Relaxed structures from a DFT study of an adlayer of HCOO on Mo(110)

They can include metastable forms and reference structures, such as a clean host or a free molecule. Learned potentials proposed many of the starting structures, and made any amorphous part.

A slab (C10H10Mo64O20), relaxed in rev-vdW-DF2 with the first 32 atoms held:
104
Lattice="10.9074 0 0 -3.6358 10.2836 0 0 0 25" pbc="T T F"
Mo 0 0 6
Mo 2.727 0 6
Mo 5.454 0 6
Mo 8.181 0 6
Mo -0.909 2.571 6
Mo 1.818 2.571 6
Mo 4.545 2.571 6
Mo 7.272 2.571 6
Mo -1.818 5.142 6
Mo 0.909 5.142 6
Mo 3.636 5.142 6
Mo 6.363 5.142 6
Mo -2.727 7.713 6
Mo 0 7.713 6
Mo 2.727 7.713 6
Mo 5.454 7.713 6
Mo 0.909 1.285 8.226
Mo 3.636 1.285 8.226
Mo 6.363 1.285 8.226
Mo 9.089 1.285 8.226
Mo 0 3.856 8.226
Mo 2.727 3.856 8.226
Mo 5.454 3.856 8.226
Mo 8.181 3.856 8.226
Mo -0.909 6.427 8.226
Mo 1.818 6.427 8.226
Mo 4.545 6.427 8.226
Mo 7.272 6.427 8.226
Mo -1.818 8.998 8.226
Mo 0.909 8.998 8.226
Mo 3.636 8.998 8.226
Mo 6.363 8.998 8.226
Mo 8.175 0.021 10.438
Mo -0.887 2.553 10.431
Mo 7.272 2.588 10.434
Mo -1.794 5.142 10.438
Mo 0.9 5.132 10.432
Mo -0.008 7.726 10.447
Mo 5.433 7.703 10.434
Mo 8.171 7.692 10.43
Mo 5.432 0.005 10.52
Mo 1.837 2.57 10.511
Mo 4.571 2.6 10.478
Mo 3.66 5.129 10.508
Mo 6.352 5.14 10.454
Mo 2.727 7.736 10.459
Mo -0.916 10.279 10.476
Mo 7.274 10.271 10.453
Mo 8.209 3.85 12.54
Mo 1.789 6.464 12.479
Mo 9.096 1.243 12.6
Mo -0.886 6.369 12.638
Mo 7.266 6.471 12.561
Mo -1.847 8.877 12.572
Mo 3.675 9.015 12.643
Mo 6.311 9.006 12.607
Mo 0.917 1.186 12.721
Mo 3.659 1.393 12.718
Mo 6.447 1.354 12.678
Mo -0.022 3.765 12.672
Mo 2.681 3.958 12.665
Mo 4.567 6.463 12.678
Mo 0.835 8.973 12.708
Mo 5.527 3.856 12.804
O 3.783 2.989 14.243
O -2.22 10.088 14.297
O 0.142 10.221 14.314
O 2.875 10.232 14.259
O 0.486 2.501 14.367
O -0.298 5.113 14.373
O 5.232 5.346 14.366
O 3.815 7.684 14.378
C 2.559 0.524 14.482
O 6.338 2.679 14.501
O -1.332 7.54 14.481
O 1.56 7.778 14.519
O 1.944 5.049 14.559
O 9.073 0.994 14.738
O 8.267 3.788 14.718
O 7.562 6.602 14.696
O 6.163 9.151 14.732
C 0.79 5.276 15.048
C 2.702 7.538 15.026
C 7.346 3.111 15.21
C -2.346 7.172 15.184
C 5.766 10.197 15.322
H 2.528 1.137 15.387
C 6.274 0.03 15.576
C 3.785 3.112 15.607
C 5.495 5.663 15.646
C 0.434 2.416 15.688
H 5.732 0.943 15.865
H 3.417 4.096 15.928
H 5.281 6.725 15.861
H 0.705 5.738 16.038
H 2.758 7.086 16.024
H 0.475 1.372 16.055
H 7.36 2.829 16.271
H -2.319 7.383 16.267
O 4.12 2.228 16.358
O 2.97 9.444 16.369
H 5.687 10.168 16.423
O 0.385 3.369 16.451
O 5.875 4.864 16.48

A slab (C10H10Mo64O20), relaxed in rev-vdW-DF2 with the first 32 atoms held:
104
Lattice="10.9074 0 0 -3.6358 10.2836 0 0 0 25" pbc="T T F"
Mo 0 0 6
Mo 2.727 0 6
Mo 5.454 0 6
Mo 8.181 0 6
Mo -0.909 2.571 6
Mo 1.818 2.571 6
Mo 4.545 2.571 6
Mo 7.272 2.571 6
Mo -1.818 5.142 6
Mo 0.909 5.142 6
Mo 3.636 5.142 6
Mo 6.363 5.142 6
Mo -2.727 7.713 6
Mo 0 7.713 6
Mo 2.727 7.713 6
Mo 5.454 7.713 6
Mo 0.909 1.285 8.226
Mo 3.636 1.285 8.226
Mo 6.363 1.285 8.226
Mo 9.089 1.285 8.226
Mo 0 3.856 8.226
Mo 2.727 3.856 8.226
Mo 5.454 3.856 8.226
Mo 8.181 3.856 8.226
Mo -0.909 6.427 8.226
Mo 1.818 6.427 8.226
Mo 4.545 6.427 8.226
Mo 7.272 6.427 8.226
Mo -1.818 8.998 8.226
Mo 0.909 8.998 8.226
Mo 3.636 8.998 8.226
Mo 6.363 8.998 8.226
Mo 8.176 0.027 10.431
Mo -0.893 2.554 10.432
Mo 7.262 2.595 10.429
Mo -1.797 5.143 10.433
Mo 0.889 5.125 10.423
Mo 5.447 7.699 10.434
Mo 8.177 7.693 10.429
Mo 5.427 0.005 10.515
Mo 1.834 2.576 10.512
Mo 4.563 2.598 10.484
Mo 3.659 5.118 10.516
Mo 6.348 5.143 10.463
Mo 0 7.716 10.452
Mo 2.729 7.736 10.471
Mo -3.627 10.279 10.455
Mo -0.911 10.278 10.466
Mo 8.185 3.856 12.538
Mo 1.861 6.478 12.505
Mo 9.062 1.236 12.589
Mo -0.892 6.373 12.629
Mo 7.281 6.47 12.574
Mo -1.804 8.899 12.555
Mo 3.697 9.046 12.6
Mo 6.342 9.009 12.585
Mo 0.926 1.198 12.734
Mo 3.626 1.37 12.715
Mo 6.438 1.376 12.668
Mo -0.04 3.773 12.667
Mo 2.639 3.908 12.689
Mo 4.574 6.491 12.735
Mo 5.511 3.843 12.842
Mo 0.855 9.008 12.755
O 2.671 10.125 14.127
O 3.851 2.973 14.219
O -0.319 5.136 14.349
O 1.644 7.576 14.317
O 3.998 7.804 14.291
O -2.263 10.071 14.299
O 0.083 10.254 14.345
O 0.295 2.421 14.359
O 5.287 5.361 14.392
C 2.49 0.534 14.501
O 6.355 2.616 14.539
C 2.886 7.054 14.496
O -1.276 7.565 14.479
O 8.928 0.916 14.717
O 8.267 3.761 14.703
O 1.812 4.61 14.743
O 7.627 6.611 14.698
O 6.202 9.148 14.709
C 0.72 5.096 15.123
C 7.369 3.072 15.222
C -2.287 7.198 15.183
C 5.695 10.142 15.3
H 2.434 1.163 15.393
H 2.968 6.401 15.371
C 2.535 10.178 15.506
C 3.884 3.093 15.596
C 0.175 2.285 15.679
C 5.565 5.696 15.67
H 5.515 0.726 15.802
H 3.674 4.117 15.92
H 5.351 6.761 15.87
H 0.378 1.249 16.015
H 0.627 5.551 16.118
O 4.089 2.17 16.339
H 7.41 2.811 16.288
H -2.269 7.424 16.263
O 3.067 9.399 16.254
H 5.588 10.092 16.397
O -0.099 3.182 16.454
O 5.947 4.902 16.504

A slab (C12H12Mo64O24), relaxed in rev-vdW-DF2 with the first 32 atoms held:
112
Lattice="10.9074 0 0 -3.6358 10.2836 0 0 0 25" pbc="T T F"
Mo 0 0 6
Mo 2.727 0 6
Mo 5.454 0 6
Mo 8.181 0 6
Mo -0.909 2.571 6
Mo 1.818 2.571 6
Mo 4.545 2.571 6
Mo 7.272 2.571 6
Mo -1.818 5.142 6
Mo 0.909 5.142 6
Mo 3.636 5.142 6
Mo 6.363 5.142 6
Mo -2.727 7.713 6
Mo 0 7.713 6
Mo 2.727 7.713 6
Mo 5.454 7.713 6
Mo 0.909 1.285 8.226
Mo 3.636 1.285 8.226
Mo 6.363 1.285 8.226
Mo 9.089 1.285 8.226
Mo 0 3.856 8.226
Mo 2.727 3.856 8.226
Mo 5.454 3.856 8.226
Mo 8.181 3.856 8.226
Mo -0.909 6.427 8.226
Mo 1.818 6.427 8.226
Mo 4.545 6.427 8.226
Mo 7.272 6.427 8.226
Mo -1.818 8.998 8.226
Mo 0.909 8.998 8.226
Mo 3.636 8.998 8.226
Mo 6.363 8.998 8.226
Mo 2.726 0.011 10.441
Mo 8.189 0.006 10.443
Mo 7.268 2.576 10.411
Mo 0.903 5.138 10.429
Mo 5.446 7.71 10.425
Mo 0.021 0.01 10.463
Mo -0.898 2.544 10.479
Mo 1.822 2.571 10.475
Mo 4.549 2.592 10.473
Mo 3.632 5.119 10.471
Mo 6.369 5.135 10.456
Mo -1.811 5.157 10.464
Mo -0.005 7.722 10.454
Mo 2.725 7.725 10.478
Mo 8.173 7.695 10.484
Mo 1.819 10.276 10.468
Mo 6.373 1.19 12.612
Mo 9.013 1.349 12.596
Mo 3.621 1.395 12.615
Mo 0.029 3.765 12.63
Mo 8.194 3.933 12.605
Mo 4.555 6.312 12.598
Mo 1.797 6.533 12.596
Mo -1.781 8.885 12.615
Mo 5.576 3.758 12.692
Mo 2.647 3.96 12.679
Mo -0.826 6.347 12.657
Mo 7.164 6.474 12.675
Mo 3.767 8.959 12.739
Mo 6.335 9.019 12.656
Mo 0.854 9.087 12.668
Mo 0.99 1.154 12.773
O 10.141 0.358 14.124
O 0.587 2.599 14.32
O 8.463 2.556 14.337
O 3.435 2.75 14.279
O 4.992 5.078 14.293
O 7.868 5.241 14.281
O 4.081 7.53 14.275
O -1.5 7.596 14.3
O 1.366 7.789 14.297
O 3.069 10.21 14.328
O 3.965 0.061 14.358
O 6.23 2.604 14.44
O -0.223 5.119 14.379
O 6.453 7.71 14.367
O 2.019 5.121 14.509
C 5.21 8.268 14.507
O -1.894 10.246 14.479
C 7.37 2.529 15.017
C 2.886 0.003 15.052
C 0.866 5.196 15.06
H 5.082 8.879 15.408
C 10.098 0.238 15.507
C 3.547 2.805 15.633
C 4.958 5.269 15.627
C 7.94 5.263 15.634
C -1.613 7.638 15.646
C 1.54 7.829 15.641
C 0.413 2.65 15.667
C 2.925 10.274 15.691
H 4.336 6.138 15.907
H 7.219 9.806 15.861
H 5.807 0.74 15.985
H -0.458 3.262 15.964
H 3.084 3.716 16.04
H 7.431 6.146 16.048
H 2.298 7.104 15.985
H -2.306 8.434 15.974
H 7.421 2.424 16.105
H 0.776 5.357 16.143
H -0.682 10.275 16.142
O 9.337 0.84 16.21
O 4.098 1.973 16.311
O 8.492 4.422 16.303
O 1.132 2.05 16.437
O 5.532 4.571 16.433
O -1.065 6.885 16.413
O 0.95 8.58 16.377
O 3.534 9.566 16.455

A slab (C12H12Mo64O24), relaxed in rev-vdW-DF2 with the first 32 atoms held:
112
Lattice="10.9074 0 0 -3.6358 10.2836 0 0 0 25" pbc="T T F"
Mo 0 0 6
Mo 2.727 0 6
Mo 5.454 0 6
Mo 8.181 0 6
Mo -0.909 2.571 6
Mo 1.818 2.571 6
Mo 4.545 2.571 6
Mo 7.272 2.571 6
Mo -1.818 5.142 6
Mo 0.909 5.142 6
Mo 3.636 5.142 6
Mo 6.363 5.142 6
Mo -2.727 7.713 6
Mo 0 7.713 6
Mo 2.727 7.713 6
Mo 5.454 7.713 6
Mo 0.909 1.285 8.226
Mo 3.636 1.285 8.226
Mo 6.363 1.285 8.226
Mo 9.089 1.285 8.226
Mo 0 3.856 8.226
Mo 2.727 3.856 8.226
Mo 5.454 3.856 8.226
Mo 8.181 3.856 8.226
Mo -0.909 6.427 8.226
Mo 1.818 6.427 8.226
Mo 4.545 6.427 8.226
Mo 7.272 6.427 8.226
Mo -1.818 8.998 8.226
Mo 0.909 8.998 8.226
Mo 3.636 8.998 8.226
Mo 6.363 8.998 8.226
Mo 2.727 0 10.421
Mo 7.272 2.571 10.421
Mo 0.909 5.142 10.421
Mo 5.454 7.713 10.421
Mo 0.006 0.015 10.474
Mo 8.181 0 10.454
Mo 1.818 2.571 10.454
Mo 4.551 2.586 10.474
Mo 9.992 2.556 10.474
Mo 3.63 5.127 10.474
Mo 6.363 5.142 10.454
Mo -1.812 5.157 10.474
Mo 0 7.713 10.454
Mo 2.733 7.728 10.474
Mo 8.175 7.698 10.474
Mo 1.812 10.269 10.474
Mo 6.395 1.165 12.62
Mo 3.603 1.406 12.62
Mo 0.032 3.736 12.62
Mo 8.148 3.977 12.62
Mo 4.577 6.306 12.62
Mo 1.785 6.548 12.62
Mo -1.785 8.877 12.62
Mo 6.33 9.119 12.62
Mo 1.011 1.19 12.672
Mo 8.987 1.38 12.673
Mo 5.556 3.761 12.673
Mo 2.624 3.951 12.673
Mo -0.807 6.332 12.672
Mo 7.17 6.522 12.673
Mo 3.738 8.903 12.673
Mo 0.807 9.093 12.673
O 9.626 0.143 14.311
O 0.369 2.427 14.31
O 3.263 2.714 14.31
O 4.914 4.998 14.309
O 7.808 5.285 14.31
O -1.449 7.568 14.309
O 1.445 7.856 14.31
O 3.096 10.14 14.309
O 3.844 0.093 14.41
O 6.154 2.478 14.41
O 8.389 2.663 14.41
O -0.209 5.049 14.41
O 2.027 5.235 14.41
O 4.336 7.62 14.41
O 6.571 7.805 14.41
O -2.027 10.191 14.41
C 2.727 0 15.036
C 7.272 2.571 15.036
C 0.909 5.142 15.036
C 5.454 7.712 15.036
C 9.692 0.154 15.662
C 0.305 2.416 15.662
C 3.33 2.725 15.662
C 4.849 4.987 15.662
C 7.874 5.296 15.662
C -1.513 7.557 15.662
C 1.511 7.867 15.662
C 3.031 10.129 15.662
H 5.985 0.623 16.047
H 4.011 1.947 16.048
H -0.378 3.194 16.048
H 8.555 4.517 16.049
H 4.168 5.765 16.048
H 2.193 7.089 16.048
H -2.195 8.336 16.048
H 6.738 9.659 16.048
H 2.727 -0.001 16.131
H 7.272 2.57 16.13
H 0.909 5.141 16.13
H 5.454 7.712 16.13
O 9.106 0.941 16.366
O 0.892 1.629 16.365
O 2.743 3.512 16.366
O 5.437 4.2 16.365
O 7.288 6.083 16.366
O -0.927 6.77 16.365
O 0.925 8.654 16.366
O 3.618 9.342 16.365

A slab (C12H12Mo64O24), relaxed in rev-vdW-DF2 with the first 32 atoms held:
112
Lattice="10.9074 0 0 -3.6358 10.2836 0 0 0 25" pbc="T T F"
Mo 0 0 6
Mo 2.727 0 6
Mo 5.454 0 6
Mo 8.181 0 6
Mo -0.909 2.571 6
Mo 1.818 2.571 6
Mo 4.545 2.571 6
Mo 7.272 2.571 6
Mo -1.818 5.142 6
Mo 0.909 5.142 6
Mo 3.636 5.142 6
Mo 6.363 5.142 6
Mo -2.727 7.713 6
Mo 0 7.713 6
Mo 2.727 7.713 6
Mo 5.454 7.713 6
Mo 0.909 1.285 8.226
Mo 3.636 1.285 8.226
Mo 6.363 1.285 8.226
Mo 9.089 1.285 8.226
Mo 0 3.856 8.226
Mo 2.727 3.856 8.226
Mo 5.454 3.856 8.226
Mo 8.181 3.856 8.226
Mo -0.909 6.427 8.226
Mo 1.818 6.427 8.226
Mo 4.545 6.427 8.226
Mo 7.272 6.427 8.226
Mo -1.818 8.998 8.226
Mo 0.909 8.998 8.226
Mo 3.636 8.998 8.226
Mo 6.363 8.998 8.226
Mo 0.024 0.006 10.449
Mo 9.081 5.139 10.448
Mo 6.345 5.169 10.381
Mo 5.441 7.67 10.422
Mo 5.476 0.024 10.47
Mo 8.165 0.018 10.468
Mo 7.304 2.548 10.477
Mo -0.901 2.561 10.46
Mo 1.855 2.58 10.47
Mo 4.558 2.56 10.472
Mo 0.916 5.142 10.484
Mo 3.599 5.145 10.482
Mo -2.717 7.683 10.478
Mo -0.001 7.711 10.478
Mo 2.75 7.713 10.46
Mo -0.888 10.261 10.46
Mo 6.325 8.993 12.429
Mo 5.475 3.93 12.475
Mo 8.151 3.93 12.517
Mo 0.893 1.268 12.574
Mo -1.01 6.347 12.625
Mo -0.016 3.789 12.67
Mo 1.822 6.45 12.67
Mo 3.698 8.916 12.71
Mo 1.081 8.983 12.666
Mo -1.719 9.084 12.713
Mo 3.673 1.236 12.757
Mo 9.173 1.218 12.777
Mo 6.412 1.278 12.831
Mo 2.656 3.711 12.767
Mo 7.241 6.316 12.759
Mo 4.581 6.406 12.755
O 2.212 0.461 14.147
O 7.56 8.941 14.121
O 4.996 0.29 14.192
O 5.99 2.862 14.225
O 9.384 3.561 14.203
O 3.108 5.834 14.24
O 0.424 6.264 14.205
O -0.282 8.472 14.189
O -0.326 0.924 14.34
O 3.673 2.672 14.309
O -2.243 6.511 14.343
O 7.854 1.131 14.385
O 1.227 3.647 14.389
O 5.907 6.668 14.386
C 0.716 7.58 14.446
C 4.795 3.45 14.487
C 6.634 9.876 14.45
O 3.648 8.705 14.719
H 6.016 9.585 15.311
H 4.773 4.057 15.395
H 1.231 7.785 15.387
C 9.435 4.027 15.511
C 4.854 0.395 15.603
C 2.131 0.478 15.557
H -0.757 4.858 15.627
C 2.905 5.842 15.596
C -2.133 7.007 15.625
C 7.926 1.218 15.735
C 1.206 3.218 15.666
C 6.131 6.159 15.656
O 6.65 5.09 15.838
H 4.782 1.439 15.92
H 0.338 2.57 15.886
H 1.84 5.825 15.86
H 7.896 7.593 15.928
H 2.684 1.337 15.959
C 3.852 8.663 16.026
H 8.964 1.241 16.094
O -2.111 9.962 16.2
O -1.174 6.822 16.328
O 1.098 9.715 16.299
O 8.789 3.552 16.398
O 3.804 5.868 16.395
H 5.862 6.893 16.427
O 6.958 1.195 16.453
O 2.06 3.488 16.479
H 2.924 8.551 16.615
O 4.942 8.75 16.572

A slab (C13H13Mo64O26), relaxed in rev-vdW-DF2 with the first 32 atoms held:
116
Lattice="10.9074 0 0 -3.6358 10.2836 0 0 0 25" pbc="T T F"
Mo 0 0 6
Mo 2.727 0 6
Mo 5.454 0 6
Mo 8.181 0 6
Mo -0.909 2.571 6
Mo 1.818 2.571 6
Mo 4.545 2.571 6
Mo 7.272 2.571 6
Mo -1.818 5.142 6
Mo 0.909 5.142 6
Mo 3.636 5.142 6
Mo 6.363 5.142 6
Mo -2.727 7.713 6
Mo 0 7.713 6
Mo 2.727 7.713 6
Mo 5.454 7.713 6
Mo 0.909 1.285 8.226
Mo 3.636 1.285 8.226
Mo 6.363 1.285 8.226
Mo 9.089 1.285 8.226
Mo 0 3.856 8.226
Mo 2.727 3.856 8.226
Mo 5.454 3.856 8.226
Mo 8.181 3.856 8.226
Mo -0.909 6.427 8.226
Mo 1.818 6.427 8.226
Mo 4.545 6.427 8.226
Mo 7.272 6.427 8.226
Mo -1.818 8.998 8.226
Mo 0.909 8.998 8.226
Mo 3.636 8.998 8.226
Mo 6.363 8.998 8.226
Mo 6.373 5.178 10.369
Mo -0.007 7.691 10.439
Mo 2.725 7.708 10.449
Mo 5.429 7.698 10.412
Mo -0.907 10.261 10.437
Mo 5.462 0.017 10.467
Mo 8.152 0.014 10.457
Mo -0.903 2.556 10.453
Mo 1.856 2.568 10.458
Mo 4.578 2.575 10.508
Mo 7.288 2.582 10.52
Mo 0.916 5.128 10.456
Mo 3.607 5.147 10.482
Mo 9.083 5.121 10.456
Mo 8.16 7.734 10.489
Mo -3.63 10.281 10.487
Mo -0.941 6.419 12.508
Mo 0.913 1.304 12.566
Mo 2.705 3.752 12.637
Mo 5.561 4.173 12.618
Mo 0.925 8.895 12.622
Mo 6.194 8.966 12.608
Mo 3.61 1.111 12.667
Mo 9.084 1.214 12.742
Mo 0.05 3.814 12.689
Mo 8.321 3.911 12.659
Mo 7.17 6.378 12.674
Mo 1.793 6.462 12.738
Mo 4.437 6.52 12.71
Mo 3.564 9.056 12.684
Mo 6.435 1.377 12.786
Mo -1.748 8.985 12.782
O -2.262 7.144 14.003
O 4.995 0.282 14.088
O 3.498 2.591 14.134
O 7.101 4.821 14.147
O 5.859 7.256 14.095
O 7.493 9.3 14.135
O 2.17 0.537 14.185
O 5.736 2.795 14.168
O -0.38 1.258 14.274
O 1.39 3.845 14.345
O 0.301 6.33 14.258
O -0.249 8.603 14.331
O 7.822 1.418 14.402
C 4.547 3.401 14.397
O -1.252 3.88 14.375
O 3.106 6.15 14.389
C 0.688 7.631 14.488
C 6.57 10.224 14.473
O 3.566 8.96 14.704
H 4.464 3.948 15.344
C -2.087 7.209 15.422
H 1.284 7.785 15.391
H 6.007 10.004 15.391
C 4.874 0.453 15.486
C 6.968 4.582 15.531
C 5.832 7.344 15.532
C 2.151 0.588 15.577
C 1.492 3.252 15.558
H 0.714 2.489 15.73
C -0.931 4.118 15.68
C 2.75 6.015 15.698
H 4.927 1.505 15.772
C 7.896 1.555 15.754
H -0.155 4.886 15.776
H 1.691 5.751 15.798
H -1.965 8.239 15.765
H 7.747 3.933 15.933
H 4.876 6.983 15.928
H 2.854 1.33 15.972
C 3.662 9.002 16.031
H 8.923 1.487 16.123
O -2 6.214 16.081
O 6.047 5.024 16.154
O 6.748 7.783 16.152
O 1.114 9.825 16.25
O -2.198 10.197 16.265
O 2.338 3.536 16.374
O 6.933 1.769 16.451
O 9.497 3.53 16.618
O 3.475 6.202 16.643
H 2.817 8.541 16.561
O 4.591 9.489 16.65

A slab (C13H13Mo64O26), relaxed in rev-vdW-DF2 with the first 32 atoms held:
116
Lattice="10.9074 0 0 -3.6358 10.2836 0 0 0 25" pbc="T T F"
Mo 0 0 6
Mo 2.727 0 6
Mo 5.454 0 6
Mo 8.181 0 6
Mo -0.909 2.571 6
Mo 1.818 2.571 6
Mo 4.545 2.571 6
Mo 7.272 2.571 6
Mo -1.818 5.142 6
Mo 0.909 5.142 6
Mo 3.636 5.142 6
Mo 6.363 5.142 6
Mo -2.727 7.713 6
Mo 0 7.713 6
Mo 2.727 7.713 6
Mo 5.454 7.713 6
Mo 0.909 1.285 8.226
Mo 3.636 1.285 8.226
Mo 6.363 1.285 8.226
Mo 9.089 1.285 8.226
Mo 0 3.856 8.226
Mo 2.727 3.856 8.226
Mo 5.454 3.856 8.226
Mo 8.181 3.856 8.226
Mo -0.909 6.427 8.226
Mo 1.818 6.427 8.226
Mo 4.545 6.427 8.226
Mo 7.272 6.427 8.226
Mo -1.818 8.998 8.226
Mo 0.909 8.998 8.226
Mo 3.636 8.998 8.226
Mo 6.363 8.998 8.226
Mo 8.158 0.007 10.447
Mo 6.374 5.183 10.375
Mo -0.008 7.687 10.439
Mo 2.724 7.707 10.447
Mo 5.435 7.697 10.404
Mo -0.902 10.264 10.436
Mo 0.011 0.003 10.488
Mo 5.457 0.013 10.463
Mo -0.903 2.56 10.456
Mo 1.859 2.567 10.46
Mo 4.577 2.576 10.512
Mo 7.28 2.58 10.51
Mo 0.915 5.128 10.459
Mo 3.61 5.146 10.487
Mo 9.076 5.128 10.461
Mo 8.16 7.741 10.494
Mo -0.943 6.416 12.529
Mo 0.939 1.311 12.569
Mo 5.565 4.169 12.619
Mo 0.909 8.9 12.629
Mo 6.166 8.923 12.614
Mo 3.6 1.114 12.691
Mo 9.065 1.208 12.716
Mo 2.691 3.746 12.651
Mo 0.041 3.823 12.665
Mo 8.286 3.904 12.651
Mo 7.184 6.376 12.717
Mo 1.8 6.466 12.731
Mo 4.464 6.521 12.718
Mo -1.739 8.977 12.745
Mo 3.556 9.042 12.672
Mo 6.452 1.338 12.771
O -2.238 7.151 14.031
O 5.001 0.268 14.093
O 5.756 2.75 14.113
O 5.885 7.304 14.114
O 7.508 9.359 14.076
O 2.172 0.592 14.223
O -0.398 1.304 14.229
O 3.516 2.622 14.158
O 7.083 4.833 14.19
O 1.339 3.784 14.344
O -1.288 3.958 14.31
O 0.338 6.307 14.255
O 7.836 1.394 14.41
C 4.6 3.389 14.412
O 3.119 6.101 14.362
O -0.235 8.581 14.359
C 6.557 10.267 14.414
C 0.711 7.611 14.498
O 3.598 8.918 14.68
H 6.024 10.048 15.343
H 4.566 3.885 15.394
C -2.007 7.427 15.442
H 1.31 7.754 15.398
C 4.907 0.421 15.493
C 2.134 0.638 15.604
C 1.349 3.223 15.574
C -1.12 4.19 15.637
C 6.908 4.618 15.576
C 5.849 7.432 15.607
C 2.895 5.852 15.67
H -2.332 8.439 15.687
H 4.892 1.474 15.781
C 7.903 1.522 15.759
H 0.487 2.558 15.751
H 6.801 3.559 15.818
H -0.242 4.811 15.841
H 1.822 5.803 15.91
H 2.949 1.231 16.03
H 5.026 6.806 15.974
C 3.594 8.869 16.011
H 8.926 1.45 16.146
O -1.534 6.62 16.172
O 6.552 8.177 16.191
O 1.283 0.114 16.27
O 1.222 9.785 16.255
O 6.932 1.749 16.447
O 2.212 3.418 16.396
O 6.832 5.522 16.353
H 2.885 8.141 16.44
O 9.057 3.751 16.489
O 3.769 5.715 16.496
O 4.316 9.526 16.73

A slab (C13H13Mo64O26), relaxed in rev-vdW-DF2 with the first 32 atoms held:
116
Lattice="10.9074 0 0 -3.6358 10.2836 0 0 0 25" pbc="T T F"
Mo 0 0 6
Mo 2.727 0 6
Mo 5.454 0 6
Mo 8.181 0 6
Mo -0.909 2.571 6
Mo 1.818 2.571 6
Mo 4.545 2.571 6
Mo 7.272 2.571 6
Mo -1.818 5.142 6
Mo 0.909 5.142 6
Mo 3.636 5.142 6
Mo 6.363 5.142 6
Mo -2.727 7.713 6
Mo 0 7.713 6
Mo 2.727 7.713 6
Mo 5.454 7.713 6
Mo 0.909 1.285 8.226
Mo 3.636 1.285 8.226
Mo 6.363 1.285 8.226
Mo 9.089 1.285 8.226
Mo 0 3.856 8.226
Mo 2.727 3.856 8.226
Mo 5.454 3.856 8.226
Mo 8.181 3.856 8.226
Mo -0.909 6.427 8.226
Mo 1.818 6.427 8.226
Mo 4.545 6.427 8.226
Mo 7.272 6.427 8.226
Mo -1.818 8.998 8.226
Mo 0.909 8.998 8.226
Mo 3.636 8.998 8.226
Mo 6.363 8.998 8.226
Mo 0.013 0.018 10.44
Mo 5.47 0.012 10.449
Mo -0.906 2.571 10.429
Mo 6.368 5.19 10.393
Mo 5.447 7.71 10.438
Mo 8.172 7.726 10.45
Mo -0.903 10.254 10.423
Mo 8.176 0.028 10.455
Mo 1.849 2.56 10.475
Mo 4.562 2.562 10.508
Mo 7.261 2.594 10.497
Mo 0.914 5.124 10.473
Mo 3.621 5.145 10.501
Mo 9.077 5.136 10.466
Mo 0 7.688 10.472
Mo 2.753 7.7 10.45
Mo -1.008 6.404 12.543
Mo 6.375 9.05 12.482
Mo 0.785 1.229 12.579
Mo 8.334 3.912 12.646
Mo 5.559 4.144 12.617
Mo 1.087 8.923 12.633
Mo 3.531 1.032 12.682
Mo 6.354 1.271 12.741
Mo 9.04 1.335 12.681
Mo 2.706 3.717 12.654
Mo 0.053 3.803 12.682
Mo 1.827 6.442 12.715
Mo -1.678 8.99 12.709
Mo 3.682 9.005 12.707
Mo 7.141 6.438 12.751
Mo 4.478 6.539 12.811
O -2.292 7.256 14.03
O 4.953 0.253 14.126
O 3.446 2.502 14.122
O 5.692 2.714 14.089
O 7.065 4.755 14.128
O 2.023 0.366 14.208
O 0.338 6.298 14.191
O -0.203 8.556 14.247
O 7.76 1.374 14.341
O 10.383 1.254 14.445
C 4.51 3.302 14.372
O 1.375 3.788 14.351
O -1.25 3.98 14.372
O 3.089 6.088 14.401
O 5.809 6.908 14.374
C 0.726 7.59 14.454
O 6.556 9.325 14.577
O 3.679 8.964 14.697
C 10.256 0.15 15.134
H 4.462 3.826 15.33
C -2.023 7.472 15.447
H 1.269 7.735 15.391
C 4.834 0.378 15.53
C 2.132 0.538 15.571
C 1.438 3.213 15.571
C 7.081 4.785 15.567
C 7.751 1.611 15.684
C -0.97 4.17 15.685
C 2.74 5.894 15.706
C 5.838 7.122 15.705
H -2.282 8.492 15.725
H 2.824 1.337 15.838
H 4.709 1.419 15.83
H 0.601 2.521 15.76
H -0.116 4.839 15.829
H 1.659 5.732 15.808
H 7.983 5.275 15.928
C 3.755 8.957 16.027
H 8.753 1.78 16.082
O -1.439 6.657 16.096
H 10.189 0.223 16.222
O 6.177 4.39 16.229
H 4.855 7.012 16.167
O 6.847 7.309 16.349
O 1.196 9.72 16.269
O 6.753 1.672 16.352
O 2.313 3.427 16.377
O -2.13 10.196 16.388
H 2.997 8.326 16.517
O 9.316 3.683 16.6
O 3.493 5.924 16.645
O 4.57 9.578 16.679
